Relaxed crystal structures

KGdCuO3 (P21/m), relaxed in r2SCAN+U+rVV10:
{"group": "P2_1/m", "cell": {"a": 6.059, "b": 3.551, "c": 8.325, "beta": 91.49}, "sites": [["K", "2e", 0.0019, 0.25, 0.3476], ["Gd", "2e", 0.2505, 0.25, 0.9899], ["Cu", "2e", 0.5257, 0.25, 0.3716], ["O", "2e", 0.3516, 0.25, 0.5645], ["O", "2e", 0.5865, 0.25, 0.1444], ["O", "2e", 0.9064, 0.25, 0.8736]]}

EuGdCuO4 (I4mm), relaxed in r2SCAN+U+rVV10:
{"group": "I4mm", "cell": {"a": 3.88, "c": 11.816}, "sites": [["Eu", "2a", 0, 0, 0], ["Gd", "2a", 0, 0, 0.2978], ["Cu", "2a", 0, 0, 0.648], ["O", "4b", 0, 0.5, 0.1471], ["O", "4b", 0, 0.5, 0.3964]]}
